Relaxed structures: I4/mmm TiH2(101) on P63/mcm Zr5Ge3(0001)

7 cells of TiH2(101) on 1 of Zr5Ge3(0001), with [31-3] along [11-20]; the film is strained by +0.5% and −4.6% in the plane and +2.1% along its normal. The learned potential PET-MAD placed the film on the substrate, for up to three pairs of terminations. DFT then relaxed up to 6 Å on each side of the interface, with the rest of the substrate held and the rest of the film rigid, and the same atoms of each slab alone.

The interface (15 Ge, 56 H, 28 Ti and 25 Zr atoms), relaxed in r2SCAN+rVV10:
124
Lattice="8.0616 0 0 -4.0308 6.9815 0 0 0 38.4" pbc="T T F"
Zr 4.03 2.328 7.454
Zr 0.001 4.653 7.454
Ge 4.882 0 8.685
Ge 1.59 2.753 8.685
Ge -2.44 4.226 8.685
Zr 2.012 0 8.996
Zr -1.006 1.746 8.996
Zr 3.022 5.234 8.994
Zr 4.031 2.327 10.21
Zr 0 4.654 10.209
Zr 6.009 0.001 11.605
Zr 1.026 1.78 11.604
Ge 6.489 2.721 11.61
Ge 2.459 4.261 11.611
Zr 5.054 5.204 11.602
Ge -0.892 6.98 11.611
Zr 4.031 2.327 13.02
Zr 0 4.654 13.02
Zr 2.047 0 14.419
Ge 4.935 0 14.419
Zr -1.024 1.773 14.419
Ge 1.563 2.708 14.419
Ge -2.468 4.274 14.419
Zr 3.007 5.209 14.419
Zr -0.011 4.653 15.821
Zr 4.036 2.316 15.862
Ge 3.144 0.024 17.209
Zr 1.001 1.753 17.228
Ge 6.471 2.714 17.209
Ge 2.463 4.226 17.212
Zr -3.003 5.201 17.231
Zr 1.974 6.971 17.221
Zr -0.01 4.662 18.621
Zr 4.036 2.332 18.897
Zr -0.994 1.753 19.871
Zr 3.01 5.248 19.864
Zr -2.013 6.974 19.871
Ge 1.534 2.783 20.047
Ge 0.862 6.921 20.044
Ge -2.395 4.27 20.064
Ti 0.008 4.656 21.417
H 1.76 0.321 21.834
H 6.922 1.371 21.833
H 4.042 2.329 21.81
H 3.434 5.314 21.826
H 1.067 3.42 22.318
H -1.59 4.368 22.34
H 0.55 6.191 22.326
Ti 2.839 3.631 22.449
Ti 3.517 0.638 22.455
Ti 0.593 1.704 22.488
Ti 5.766 2.725 22.458
Ti -2.843 5.636 22.485
Ti 2.275 6.643 22.467
H 0.004 0.006 23.192
H 5.215 1.038 23.157
H 2.334 1.962 23.16
H -0.587 2.944 23.211
H 4.571 3.998 23.161
H 1.798 5.002 23.206
H -1.181 6.038 23.216
H 3.474 0.67 24.413
H 0.587 1.673 24.423
H 5.769 2.682 24.413
H 2.879 3.664 24.407
H 0.008 4.664 24.446
H -2.873 5.662 24.423
H 2.312 6.664 24.415
Ti 0.009 0.01 25.123
Ti 5.188 1.003 25.091
Ti 2.311 2.013 25.091
Ti -0.566 3.001 25.104
Ti 4.623 3.999 25.095
Ti 1.739 5.002 25.096
Ti -1.141 5.995 25.105
H 1.74 0.355 25.794
H 6.915 1.339 25.795
H 4.044 2.341 25.788
H 1.17 3.338 25.792
H -1.718 4.333 25.793
H 3.473 5.33 25.795
H 0.59 6.335 25.793
H 0.018 0.03 27.058
H 5.201 1.028 27.058
H 2.322 2.025 27.058
H -0.558 3.022 27.058
H 4.625 4.02 27.058
H 1.746 5.017 27.058
H -1.133 6.014 27.058
Ti 1.752 0.363 27.726
Ti 6.934 1.36 27.726
Ti 4.055 2.357 27.726
Ti 1.176 3.355 27.726
Ti -1.703 4.352 27.726
Ti 3.479 5.35 27.726
Ti 0.6 6.347 27.726
H 3.484 0.696 28.422
H 0.605 1.694 28.422
H 5.788 2.691 28.422
H 2.908 3.688 28.422
H 0.029 4.686 28.422
H -2.85 5.683 28.422
H 2.333 6.681 28.422
H 1.786 0.362 29.641
H 6.969 1.359 29.641
H 4.09 2.356 29.641
H 1.21 3.354 29.641
H -1.669 4.351 29.641
H 3.514 5.348 29.641
H 0.635 6.346 29.641
Ti 3.517 0.695 30.268
Ti 0.638 1.692 30.268
Ti 5.82 2.689 30.268
Ti 2.941 3.687 30.268
Ti 0.062 4.684 30.268
Ti -2.817 5.681 30.268
Ti 2.365 6.679 30.268
H 0.064 0.03 31.067
H 5.246 1.028 31.067
H 2.367 2.025 31.067
H -0.512 3.022 31.067
H 4.67 4.02 31.067
H 1.791 5.017 31.067
H -1.088 6.014 31.067

The strained slab of I4/mmm TiH2(101) alone (56 H and 28 Ti atoms), relaxed in r2SCAN+rVV10:
84
Lattice="8.0616 0 0 -4.0308 6.9815 0 0 0 22.4" pbc="T T F"
H 1.707 0.332 6.372
H 6.889 1.329 6.372
H 4.01 2.327 6.372
H 1.131 3.324 6.372
H -1.748 4.321 6.372
H 3.434 5.319 6.372
H 0.555 6.316 6.372
Ti 3.431 0.665 7.244
Ti 0.552 1.662 7.244
Ti 5.734 2.66 7.244
Ti 2.855 3.657 7.244
Ti -0.024 4.654 7.244
Ti -2.903 5.652 7.244
Ti 2.279 6.649 7.244
H 8.04 0 7.9
H 5.16 0.998 7.9
H 2.281 1.995 7.9
H -0.598 2.993 7.9
H 4.585 3.99 7.9
H 1.706 4.987 7.9
H -1.174 5.985 7.9
H 3.451 0.667 9.142
H 0.572 1.664 9.142
H 5.755 2.662 9.142
H 2.876 3.659 9.142
H -0.004 4.656 9.142
H -2.883 5.654 9.142
H 2.3 6.651 9.142
Ti 0.001 0.003 9.872
Ti 5.183 1 9.872
Ti 2.304 1.997 9.872
Ti -0.575 2.995 9.872
Ti 4.607 3.992 9.872
Ti 1.728 4.99 9.872
Ti -1.151 5.987 9.872
H 1.732 0.34 10.558
H 6.914 1.337 10.558
H 4.035 2.334 10.558
H 1.156 3.332 10.558
H -1.723 4.329 10.558
H 3.459 5.327 10.558
H 0.58 6.324 10.558
H 0.018 0.027 11.823
H 5.2 1.025 11.823
H 2.321 2.022 11.823
H -0.558 3.019 11.823
H 4.624 4.017 11.823
H 1.745 5.014 11.823
H -1.134 6.011 11.823
Ti 1.751 0.36 12.492
Ti 6.934 1.357 12.492
Ti 4.055 2.355 12.492
Ti 1.176 3.352 12.492
Ti -1.704 4.349 12.492
Ti 3.479 5.347 12.492
Ti 0.6 6.344 12.492
H 3.484 0.693 13.188
H 0.605 1.691 13.188
H 5.787 2.688 13.188
H 2.908 3.685 13.188
H 0.029 4.683 13.188
H -2.85 5.68 13.188
H 2.332 6.678 13.188
H 1.786 0.359 14.407
H 6.968 1.356 14.407
H 4.089 2.353 14.407
H 1.21 3.351 14.407
H -1.669 4.348 14.407
H 3.513 5.346 14.407
H 0.634 6.343 14.407
Ti 3.516 0.692 15.034
Ti 0.637 1.689 15.034
Ti 5.82 2.686 15.034
Ti 2.941 3.684 15.034
Ti 0.062 4.681 15.034
Ti -2.818 5.678 15.034
Ti 2.365 6.676 15.034
H 0.063 0.027 15.832
H 5.245 1.025 15.832
H 2.366 2.022 15.832
H -0.513 3.019 15.832
H 4.67 4.017 15.832
H 1.791 5.014 15.832
H -1.089 6.011 15.832

The interface (15 Ge, 56 H, 28 Ti and 25 Zr atoms), relaxed in r2SCAN+rVV10:
124
Lattice="8.0616 0 0 -4.0308 6.9815 0 0 0 38.4" pbc="T T F"
Zr 0.008 4.654 7.224
Ge 1.553 2.762 8.504
Ge -2.413 4.254 8.491
Ge 0.869 6.943 8.503
Zr 1.997 0.006 8.71
Zr 7.061 1.725 8.71
Zr 3.036 5.244 8.713
Zr 4.03 2.326 9.748
Zr 0 4.657 9.977
Ge 3.145 0.024 11.32
Zr 1.014 1.779 11.333
Ge 6.465 2.717 11.317
Ge 2.478 4.243 11.322
Zr -3.003 5.215 11.327
Zr 1.983 6.975 11.333
Zr 4.031 2.327 12.741
Zr 0 4.654 12.741
Zr 2.047 0 14.14
Ge 4.935 0 14.14
Zr -1.024 1.773 14.14
Ge 1.563 2.708 14.14
Ge -2.468 4.274 14.14
Zr 3.007 5.209 14.14
Zr -0.006 4.653 15.537
Zr 4.035 2.318 15.568
Ge 3.121 0.023 16.938
Ge 6.473 2.691 16.935
Ge 2.478 4.238 16.943
Zr 1.009 1.763 16.952
Zr 5.062 5.19 16.951
Zr 1.967 6.97 16.95
Zr -0.013 4.653 18.261
Zr 4.037 2.317 18.53
Zr -0.99 1.738 19.64
Zr -2.035 6.949 19.645
Zr 2.999 5.248 19.652
Ge 4.89 0.024 19.849
Ge 1.613 2.716 19.837
Ge 5.574 4.211 19.852
Zr -0.004 4.643 20.888
H 1.759 0.284 21.693
H 6.914 1.372 21.686
H 3.402 5.289 21.689
H 4.024 2.308 21.853
H 0.999 3.474 22.245
H -1.512 4.345 22.252
H 0.496 6.087 22.264
Ti 0.592 1.677 22.42
Ti 2.836 3.639 22.44
Ti -2.865 5.596 22.424
Ti 2.258 6.639 22.416
Ti 3.467 0.617 22.451
Ti 5.767 2.675 22.454
H 4.026 6.963 23.15
H 5.187 0.993 23.174
H 2.304 1.962 23.171
H 4.581 3.973 23.174
H -0.613 2.852 23.409
Ti 0.002 4.624 23.352
H 1.84 5.002 23.404
H -1.236 6.04 23.407
H 3.404 0.669 24.478
H 0.55 1.625 24.467
H 5.75 2.594 24.478
H 2.911 3.665 24.477
H -2.895 5.655 24.465
H 2.321 6.627 24.466
H -0.011 4.635 25.113
Ti 5.138 0.937 25.152
Ti 2.275 2.031 25.152
Ti 4.65 3.959 25.156
Ti 4.028 6.96 25.184
Ti -0.619 2.874 25.325
Ti 1.819 4.989 25.318
Ti -1.223 6.042 25.317
H 1.68 0.394 25.916
H 6.86 1.232 25.916
H 4.024 2.31 25.883
H 3.539 5.303 25.918
H 1.161 3.298 25.96
H -1.751 4.302 25.957
H 0.577 6.317 25.959
H 5.179 0.993 27.193
H 2.3 1.99 27.193
H -0.58 2.987 27.193
H 4.603 3.985 27.193
H 1.724 4.982 27.193
H -1.155 5.98 27.193
H 4.027 6.977 27.193
Ti 1.73 0.328 27.861
Ti 6.912 1.325 27.861
Ti 4.033 2.323 27.861
Ti 1.154 3.32 27.861
Ti -1.725 4.317 27.861
Ti 3.457 5.315 27.861
Ti 0.578 6.312 27.861
H 3.462 0.661 28.558
H 0.583 1.659 28.558
H 5.766 2.656 28.558
H 2.886 3.654 28.558
H 0.007 4.651 28.558
H -2.872 5.648 28.558
H 2.311 6.646 28.558
H 1.764 0.327 29.776
H 6.947 1.324 29.776
H 4.068 2.322 29.776
H 1.188 3.319 29.776
H -1.691 4.316 29.776
H 3.492 5.314 29.776
H 0.613 6.311 29.776
Ti 3.495 0.66 30.404
Ti 0.616 1.657 30.404
Ti 5.798 2.655 30.404
Ti 2.919 3.652 30.404
Ti 0.04 4.649 30.404
Ti -2.839 5.647 30.404
Ti 2.343 6.644 30.404
H 5.224 0.993 31.202
H 2.345 1.99 31.202
H -0.534 2.987 31.202
H 4.648 3.985 31.202
H 1.769 4.982 31.202
H -1.11 5.98 31.202
H -3.989 6.977 31.202

The interface (15 Ge, 56 H, 28 Ti and 25 Zr atoms), relaxed in r2SCAN+rVV10:
124
Lattice="8.0616 0 0 -4.0308 6.9815 0 0 0 38.4" pbc="T T F"
Zr 2.023 0 7.745
Zr -1.01 1.754 7.747
Ge 1.561 2.698 7.692
Ge -2.471 4.28 7.693
Zr 3.017 5.227 7.748
Ge 0.918 6.981 7.696
Zr 4.03 2.327 8.872
Zr 0.001 4.654 8.87
Ge 3.156 0 10.393
Ge -1.579 2.736 10.392
Ge 2.452 4.249 10.395
Zr 6.038 0.002 10.46
Zr 1.011 1.754 10.457
Zr 5.04 5.232 10.456
Zr 4.033 2.328 11.817
Zr 0 4.654 11.817
Zr 2.047 0 13.225
Ge 4.935 0 13.225
Zr -1.024 1.773 13.225
Ge 1.563 2.708 13.225
Ge -2.468 4.274 13.225
Zr 3.007 5.209 13.225
Zr 4.031 2.327 14.624
Zr 0 4.654 14.624
Ge 3.123 0.001 16.027
Zr 1.015 1.756 16.005
Ge -1.559 2.7 16.025
Ge 2.46 4.259 16.046
Zr 5.057 5.201 16.024
Zr 1.974 6.98 16.012
Zr 4.046 2.322 17.431
Zr -0.016 4.658 17.399
Ge 4.931 0.003 18.846
Zr -1.015 1.761 18.778
Ge 1.586 2.719 18.83
Zr 3.027 5.23 18.807
Zr -1.984 6.973 18.775
Ge 5.59 4.246 18.877
Zr 0.019 4.65 20.134
Zr 4.019 2.311 20.165
H 4.041 6.963 20.948
H 2.993 1.113 21.546
H 5.588 2.007 21.529
H 0.54 3.137 21.457
H 3.522 3.809 21.542
H -1.548 4.938 21.466
H 1.037 5.852 21.478
Ti 6.33 0.253 21.895
Ti 1.111 1.351 21.906
Ti 4.677 5.324 21.894
Ti -1.19 3.237 22.264
Ti 1.823 4.296 22.271
Ti -0.604 6.38 22.294
Ti 4.038 2.312 22.676
H -0.582 1.54 22.759
H 2.991 5.678 22.755
H -2.381 6.697 22.763
H 4.695 0.599 22.969
H 2.228 2.603 22.966
H 5.203 3.735 22.961
H 0.013 4.636 22.993
H 6.362 0.284 24.042
H 1.121 1.32 24.041
H 4.641 5.345 24.045
H -1.143 3.326 24.169
H 1.731 4.301 24.172
H -0.551 6.303 24.184
H 4.044 2.32 24.481
Ti -0.588 1.623 24.769
Ti 2.927 5.636 24.77
Ti -2.304 6.676 24.775
Ti 4.676 0.612 24.896
Ti 2.25 2.62 24.894
Ti 5.209 3.719 24.892
Ti 0.015 4.641 24.851
H 2.894 0.969 25.549
H 5.789 1.999 25.545
H 0.539 2.966 25.531
H 3.45 3.99 25.545
H -1.702 5.029 25.532
H 1.204 5.939 25.532
H -4.02 6.973 25.489
H 4.614 0.666 26.792
H -0.569 1.664 26.792
H 2.31 2.661 26.792
H 5.19 3.658 26.792
H 0.007 4.656 26.792
H 2.886 5.653 26.792
H -2.296 6.651 26.792
Ti 0.01 0.007 27.461
Ti 2.889 1.004 27.461
Ti 5.769 2.001 27.461
Ti 0.586 2.999 27.461
Ti 3.465 3.996 27.461
Ti -1.717 4.994 27.461
Ti 1.162 5.991 27.461
H 6.348 0.343 28.157
H 1.165 1.34 28.157
H 4.045 2.337 28.157
H -1.138 3.335 28.157
H 1.741 4.332 28.157
H 4.62 5.33 28.157
H -0.562 6.327 28.157
H 0.026 0.037 29.376
H 2.906 1.034 29.376
H 5.785 2.032 29.376
H 0.602 3.029 29.376
H 3.481 4.026 29.376
H -1.701 5.024 29.376
H 1.178 6.021 29.376
Ti 6.363 0.372 30.003
Ti 1.18 1.369 30.003
Ti 4.059 2.367 30.003
Ti -1.123 3.364 30.003
Ti 1.756 4.362 30.003
Ti 4.635 5.359 30.003
Ti -0.547 6.356 30.003
H 4.636 0.705 30.801
H -0.546 1.703 30.801
H 2.333 2.7 30.801
H 5.212 3.698 30.801
H 0.03 4.695 30.801
H 2.909 5.692 30.801
H -2.273 6.69 30.801
